Relaxed structures: F-43m BeTe(110) on Pca21 Bi2MoO6(100)

4 cells of BeTe(110) on 1 of Bi2MoO6(100), with [001] along [001]; the film is strained by +1.4% and −3.0% in the plane and +1.1% along its normal. The learned potential PET-MAD placed the film on the substrate, for up to three pairs of terminations. DFT then relaxed up to 6 Å on each side of the interface, with the rest of the substrate held and the rest of the film rigid, and the same atoms of each slab alone.

The strained slab of F-43m BeTe(110) alone (40 Be and 40 Te atoms), relaxed in r2SCAN+rVV10:
80
Lattice="5.4732 0 0 0 16.1837 0 0 0 32" pbc="T T F"
Te 4.638 1.973 6.778
Te 4.639 6.019 6.778
Te 4.641 10.065 6.777
Te 4.64 14.11 6.779
Be 0.246 3.996 7.416
Be 0.248 8.041 7.415
Be 0.247 12.089 7.415
Be 0.246 16.134 7.416
Be 3.406 1.976 8.89
Be 3.408 6.021 8.89
Be 3.409 10.067 8.889
Be 3.409 14.113 8.89
Te 2.025 3.999 8.982
Te 2.028 8.045 8.982
Te 2.029 12.09 8.981
Te 2.027 16.135 8.982
Te 4.758 1.974 10.958
Be 0.648 3.997 10.992
Te 4.758 6.021 10.958
Be 0.65 8.042 10.991
Te 4.76 10.066 10.958
Be 0.651 12.088 10.991
Te 4.759 14.11 10.958
Be 0.649 16.134 10.992
Be 3.398 1.97 12.977
Te 2.034 3.996 12.975
Be 3.398 6.016 12.977
Te 2.034 8.042 12.975
Be 3.398 10.062 12.977
Te 2.034 12.088 12.975
Be 3.398 14.108 12.977
Te 2.034 16.134 12.975
Te 4.77 1.973 14.992
Be 0.661 3.993 14.994
Te 4.77 6.019 14.992
Be 0.661 8.039 14.994
Te 4.77 10.065 14.992
Be 0.661 12.085 14.994
Te 4.77 14.111 14.992
Be 0.661 16.131 14.994
Be 3.398 1.97 17.01
Te 2.034 3.996 17.009
Be 3.398 6.016 17.01
Te 2.034 8.042 17.009
Be 3.398 10.062 17.01
Te 2.034 12.088 17.009
Be 3.398 14.108 17.01
Te 2.034 16.134 17.009
Te 4.77 1.973 19.025
Be 0.661 3.993 19.027
Te 4.77 6.019 19.025
Be 0.661 8.039 19.027
Te 4.77 10.065 19.025
Be 0.661 12.085 19.027
Te 4.77 14.111 19.025
Be 0.661 16.131 19.027
Be 3.384 1.974 21.009
Te 2.022 3.997 21.043
Be 3.384 6.019 21.009
Te 2.022 8.043 21.043
Be 3.384 10.065 21.009
Te 2.022 12.089 21.043
Be 3.384 14.111 21.009
Te 2.022 16.134 21.043
Te 4.765 1.975 23.018
Te 4.765 6.021 23.018
Te 4.765 10.067 23.018
Te 4.765 14.113 23.018
Be 0.673 3.998 23.111
Be 0.673 8.044 23.111
Be 0.673 12.09 23.111
Be 0.673 16.136 23.111
Be 2.983 1.973 24.586
Be 2.983 6.019 24.586
Be 2.983 10.065 24.586
Be 2.983 14.111 24.586
Te 1.904 3.995 25.223
Te 1.904 8.041 25.223
Te 1.904 12.087 25.223
Te 1.904 16.133 25.223

The interface (40 Be, 28 Bi, 14 Mo, 84 O and 40 Te atoms), relaxed in r2SCAN+rVV10:
206
Lattice="5.4732 0 0 0 16.1837 0 0 0 53.76" pbc="T T F"
O 1.388 3.936 7.313
O 3.586 8.004 7.394
O 0.902 16.088 7.426
O 0.733 13.335 7.729
O 3.848 11.896 7.776
O 3.807 5.182 8.007
Bi 5.079 6.893 8.221
Bi 2.241 14.816 8.293
Mo 2.512 4.048 8.592
Mo 5.298 12.094 8.68
Bi 0.128 1.257 8.883
O 2.944 2.338 8.93
Bi 2.868 9.384 8.888
O 0.443 10.417 8.856
O 1.526 4.748 9.913
O 1.915 12.646 9.931
O 4.346 7.994 9.974
O 1.549 16.076 9.995
O 4.31 16.15 10.05
O 1.623 8.059 10.093
O 4.697 12.695 10.256
O 4.221 4.329 10.47
O 0.606 2.365 10.972
O 3.387 10.49 10.967
Bi 2.805 1.182 11.311
Bi 0.122 9.237 11.351
Mo 2.813 12.214 11.38
Mo 0.114 4.093 11.508
Bi 2.712 6.739 11.55
Bi 5.445 14.879 11.58
O 0.563 5.871 11.926
O 3.238 13.934 11.922
O 1.498 11.825 12.498
O 2.051 3.772 12.586
O 1.563 0.031 12.75
O 4.346 8.113 12.752
O 4.282 0.02 12.872
O 1.613 8.12 12.861
O 4.769 3.781 13.06
O 4.203 11.854 13.157
O 0.512 13.889 13.818
O 3.339 5.826 13.888
Mo 2.839 4.055 14.143
Bi 0.076 6.828 14.095
Bi 2.755 14.916 14.076
Mo 0.102 12.129 14.238
Bi 0.018 1.268 14.304
Bi 2.813 9.356 14.285
O 0.602 10.358 14.492
O 3.249 2.294 14.562
O 1.467 4.33 15.223
O 2.032 12.403 15.32
O 4.35 8.064 15.519
O 1.545 16.163 15.508
O 1.613 8.064 15.598
O 4.282 16.163 15.609
O 4.769 12.403 15.797
O 4.203 4.33 15.894
O 0.512 2.294 16.555
O 3.339 10.358 16.625
Bi 2.755 1.268 16.814
Bi 0.076 9.356 16.832
Mo 2.839 12.129 16.88
Mo 0.102 4.055 16.975
Bi 2.813 6.828 17.022
Bi 0.018 14.916 17.041
O 0.602 5.826 17.229
O 3.249 13.889 17.299
O 1.467 11.854 17.96
O 2.032 3.781 18.057
O 1.545 0.02 18.245
O 4.282 0.02 18.346
O 1.613 8.12 18.335
O 4.35 8.12 18.256
O 4.769 3.781 18.535
O 4.203 11.854 18.631
O 0.512 13.889 19.292
O 3.339 5.826 19.362
Mo 2.839 4.055 19.617
Bi 0.076 6.828 19.569
Bi 2.755 14.916 19.551
Mo 0.102 12.129 19.712
Bi 0.018 1.268 19.778
Bi 2.813 9.356 19.759
O 3.249 2.294 20.036
O 0.602 10.358 19.966
O 1.467 4.33 20.697
O 2.032 12.403 20.794
O 4.374 8.075 21.03
O 1.54 16.122 21.046
O 1.643 8.078 21.128
O 4.301 16.136 21.108
O 4.216 4.368 21.268
O 4.703 12.471 21.256
O 0.453 2.225 21.944
O 3.326 10.393 22.214
Bi 2.772 1.288 22.259
Mo 0.1 4 22.347
Mo 2.877 12.141 22.333
Bi 0.121 9.274 22.418
Bi 2.861 6.825 22.497
Bi 0.059 15 22.551
O 0.696 5.71 22.778
O 3.318 13.929 22.967
O 1.358 12.045 23.246
O 1.915 3.424 23.567
O 4.602 3.769 23.832
O 4.385 7.995 23.785
O 1.626 0.084 23.895
O 4.378 0.185 23.894
O 1.582 7.958 23.874
O 4.182 11.833 24.361
O 3.21 5.721 24.901
Bi 0.122 6.644 24.943
O 0.829 13.803 24.892
Mo 2.792 3.966 25.011
Bi 2.88 14.863 24.972
O 1.189 10.482 25.1
Mo 0.291 12.056 25.097
Bi 0.096 1.422 25.266
O 3.628 2.626 25.848
Bi 2.564 8.954 25.779
O 1.365 4.094 26.175
O 0.63 8.176 26.512
O 5.325 16.171 26.686
O 5.472 12.141 26.854
Be 1.489 4.129 27.738
Be 0.674 16.125 27.962
Be 0.962 8.103 28.051
Te 2.279 14.216 28.143
Te 2.616 6.259 28.162
Be 0.821 12.268 28.166
Te 2.227 1.92 28.319
Te 2.284 10.281 28.377
Te 5.157 4.091 30.031
Te 5.028 0.032 30.195
Be 3.737 2.088 30.178
Be 3.797 6.112 30.229
Te 5.118 8.138 30.159
Te 5.029 12.23 30.239
Be 3.627 14.231 30.171
Be 3.775 10.161 30.262
Be 0.964 4.094 32.117
Be 0.972 0.063 32.166
Te 2.349 2.084 32.201
Te 2.361 6.102 32.19
Be 1.01 8.137 32.175
Te 2.345 10.17 32.218
Be 0.981 12.206 32.193
Te 2.323 14.227 32.212
Te 5.089 0.055 34.193
Be 3.725 2.075 34.195
Te 5.089 4.101 34.193
Be 3.725 6.121 34.195
Te 5.089 8.147 34.193
Be 3.725 10.167 34.195
Te 5.089 12.193 34.193
Be 3.725 14.213 34.195
Be 0.989 0.052 36.212
Te 2.353 2.078 36.21
Be 0.989 4.098 36.212
Te 2.353 6.124 36.21
Be 0.989 8.144 36.212
Te 2.353 10.17 36.21
Be 0.989 12.19 36.212
Te 2.353 14.216 36.21
Te 5.089 0.055 38.227
Be 3.725 2.075 38.228
Te 5.089 4.101 38.227
Be 3.725 6.121 38.228
Te 5.089 8.147 38.227
Be 3.725 10.167 38.228
Te 5.089 12.193 38.227
Be 3.725 14.213 38.228
Be 0.989 0.052 40.245
Te 2.353 2.078 40.243
Be 0.989 4.098 40.245
Te 2.353 6.124 40.243
Be 0.989 8.144 40.245
Te 2.353 10.17 40.243
Be 0.989 12.19 40.245
Te 2.353 14.216 40.243
Be 3.739 2.078 42.227
Be 3.739 6.124 42.227
Be 3.739 10.17 42.227
Be 3.739 14.216 42.227
Te 5.101 0.056 42.261
Te 5.101 4.102 42.261
Te 5.101 8.148 42.261
Te 5.101 12.194 42.261
Te 2.358 2.08 44.236
Te 2.358 6.126 44.236
Te 2.358 10.172 44.236
Te 2.358 14.218 44.236
Be 0.977 0.057 44.329
Be 0.977 4.103 44.329
Be 0.977 8.149 44.329
Be 0.977 12.195 44.329
Be 4.14 2.078 45.804
Be 4.14 6.124 45.804
Be 4.14 10.17 45.804
Be 4.14 14.216 45.804
Te 5.219 0.054 46.441
Te 5.219 4.1 46.441
Te 5.219 8.146 46.441
Te 5.219 12.192 46.441

The interface (40 Be, 28 Bi, 14 Mo, 84 O and 40 Te atoms), relaxed in r2SCAN+rVV10:
206
Lattice="5.4732 0 0 0 16.1837 0 0 0 53.76" pbc="T T F"
O 0.641 2.631 6.557
O 3.973 4.407 6.603
Bi 2.608 1.427 7.493
Mo 5.419 3.985 7.455
O 0.845 5.534 7.649
Bi 2.945 6.802 7.687
O 1.353 0.148 8.562
O 2.049 3.17 8.702
O 3.936 0.397 8.829
O 1.659 8 8.84
O 4.317 8.051 8.764
O 4.774 3.413 9.046
O 4.006 11.87 9.211
O 3.322 5.587 9.421
O 0.697 13.583 9.354
Bi 2.605 14.966 9.825
Bi 0.158 6.933 10.041
Mo 5.433 12.153 10.147
Bi 5.423 1.206 10.178
Mo 2.899 3.902 10.161
Bi 2.876 9.364 10.162
O 0.657 10.473 10.305
O 3.328 2.275 10.792
O 1.552 4.372 11.168
O 2 12.529 11.318
O 1.579 16.036 11.389
O 1.621 8.087 11.532
O 4.366 8.083 11.473
O 4.278 16.048 11.534
O 4.766 12.605 11.748
O 4.264 4.445 11.771
O 0.501 2.339 12.485
O 3.389 10.415 12.469
Bi 2.804 1.132 12.778
Bi 0.058 9.381 12.791
Mo 2.824 12.169 12.809
Mo 0.102 4.055 12.937
Bi 2.813 6.828 12.984
Bi 0.018 14.916 13.003
O 0.602 5.826 13.191
O 3.249 13.889 13.261
O 1.467 11.854 13.922
O 2.032 3.781 14.019
O 1.545 0.02 14.207
O 4.35 8.12 14.218
O 4.282 0.02 14.308
O 1.613 8.12 14.297
O 4.769 3.781 14.496
O 4.203 11.854 14.593
O 3.339 5.826 15.324
O 0.512 13.889 15.254
Bi 0.076 6.828 15.531
Bi 2.755 14.916 15.513
Mo 2.839 4.055 15.579
Bi 0.018 1.268 15.74
Bi 2.813 9.356 15.721
Mo 0.102 12.129 15.674
O 0.602 10.358 15.929
O 3.249 2.294 15.998
O 1.467 4.33 16.659
O 2.032 12.403 16.756
O 1.545 16.163 16.944
O 1.613 8.064 17.034
O 4.35 8.064 16.955
O 4.282 16.163 17.046
O 4.769 12.403 17.234
O 4.203 4.33 17.331
O 0.512 2.294 17.991
O 3.339 10.358 18.061
Bi 2.755 1.268 18.25
Bi 0.076 9.356 18.268
Mo 2.839 12.129 18.316
Mo 0.102 4.055 18.411
Bi 2.813 6.828 18.459
Bi 0.018 14.916 18.477
O 0.602 5.826 18.666
O 3.249 13.889 18.735
O 1.467 11.854 19.396
O 2.032 3.781 19.493
O 1.545 0.02 19.681
O 4.35 8.12 19.693
O 4.282 0.02 19.783
O 1.613 8.12 19.771
O 4.769 3.781 19.971
O 4.203 11.854 20.068
O 0.512 13.889 20.729
O 3.339 5.826 20.798
Bi 0.052 6.849 21.004
Bi 2.695 14.794 20.974
Mo 2.792 4.039 21.07
Bi 0.032 1.132 21.209
Bi 2.793 9.39 21.166
Mo 0.093 12.144 21.174
O 3.234 2.298 21.478
O 0.661 10.411 21.464
O 1.401 4.332 22.105
O 2.023 12.596 22.278
O 4.369 8.155 22.446
O 1.627 8.139 22.503
O 1.538 16.015 22.479
O 4.294 15.988 22.582
O 4.732 12.469 22.663
O 4.087 4.293 22.907
O 0.541 2.314 23.447
Bi 2.827 1.065 23.806
Bi 0.188 9.371 23.845
O 3.36 10.478 23.789
Bi 2.949 6.967 23.892
Mo 2.701 12.155 23.899
Mo 5.393 3.894 23.984
Bi 5.462 14.831 24.068
O 0.597 5.558 24.28
O 3.518 13.555 24.66
O 1.262 11.953 24.838
O 4.46 8.011 25.133
O 1.522 0.021 25.222
O 1.628 8.068 25.195
O 4.363 0.112 25.253
O 4.461 3.138 25.436
O 1.623 3.572 25.495
O 3.71 5.459 25.838
Bi 0.276 6.774 26.241
Bi 0.265 1.2 26.432
Mo 2.924 3.99 26.58
O 2.864 2.308 27.474
O 2.284 5.026 27.925
Te 4.77 11.867 28.716
Be 3.418 1.997 28.877
Te 4.661 15.924 28.938
Te 4.513 7.804 28.958
Te 4.982 3.852 29.05
Be 3.191 5.532 29.085
Be 3.622 13.818 29.34
Be 3.581 9.939 29.376
Be 0.494 11.911 30.9
Te 1.989 1.809 30.952
Be 0.504 7.812 30.957
Te 1.858 9.886 30.991
Te 1.909 13.921 30.978
Be 0.59 16.009 30.952
Be 0.642 3.822 31.131
Te 1.928 5.85 31.114
Be 3.304 1.778 32.997
Te 4.653 3.806 33.044
Te 4.661 7.886 33.013
Be 3.276 9.892 33.011
Te 4.654 11.911 32.978
Be 3.298 13.934 33.012
Te 4.685 15.949 32.986
Be 3.328 5.857 33.055
Te 1.925 1.797 35.019
Be 0.561 3.817 35.021
Te 1.925 5.843 35.019
Be 0.561 7.863 35.021
Te 1.925 9.889 35.019
Be 0.561 11.909 35.021
Te 1.925 13.935 35.019
Be 0.561 15.954 35.021
Be 3.297 1.794 37.038
Te 4.661 3.82 37.036
Be 3.297 5.84 37.038
Te 4.661 7.866 37.036
Be 3.297 9.886 37.038
Te 4.661 11.912 37.036
Be 3.297 13.932 37.038
Te 4.661 15.958 37.036
Te 1.925 1.797 39.052
Be 0.561 3.817 39.054
Te 1.925 5.843 39.052
Be 0.561 7.863 39.054
Te 1.925 9.889 39.052
Be 0.561 11.909 39.054
Te 1.925 13.935 39.052
Be 0.561 15.954 39.054
Be 3.297 1.794 41.071
Te 4.661 3.82 41.069
Be 3.297 5.84 41.071
Te 4.661 7.866 41.069
Be 3.297 9.886 41.071
Te 4.661 11.912 41.069
Be 3.297 13.932 41.071
Te 4.661 15.958 41.069
Te 1.937 1.798 43.087
Be 0.575 3.82 43.053
Te 1.937 5.843 43.087
Be 0.575 7.866 43.053
Te 1.937 9.889 43.087
Be 0.575 11.912 43.053
Te 1.937 13.935 43.087
Be 0.575 15.958 43.053
Te 4.666 3.822 45.062
Te 4.666 7.868 45.062
Te 4.666 11.914 45.062
Te 4.666 15.96 45.062
Be 3.286 1.799 45.155
Be 3.286 5.845 45.155
Be 3.286 9.891 45.155
Be 3.286 13.937 45.155
Be 0.976 3.82 46.63
Be 0.976 7.865 46.63
Be 0.976 11.912 46.63
Be 0.976 15.957 46.63
Te 2.054 1.796 47.267
Te 2.054 5.842 47.267
Te 2.054 9.888 47.267
Te 2.054 13.934 47.267
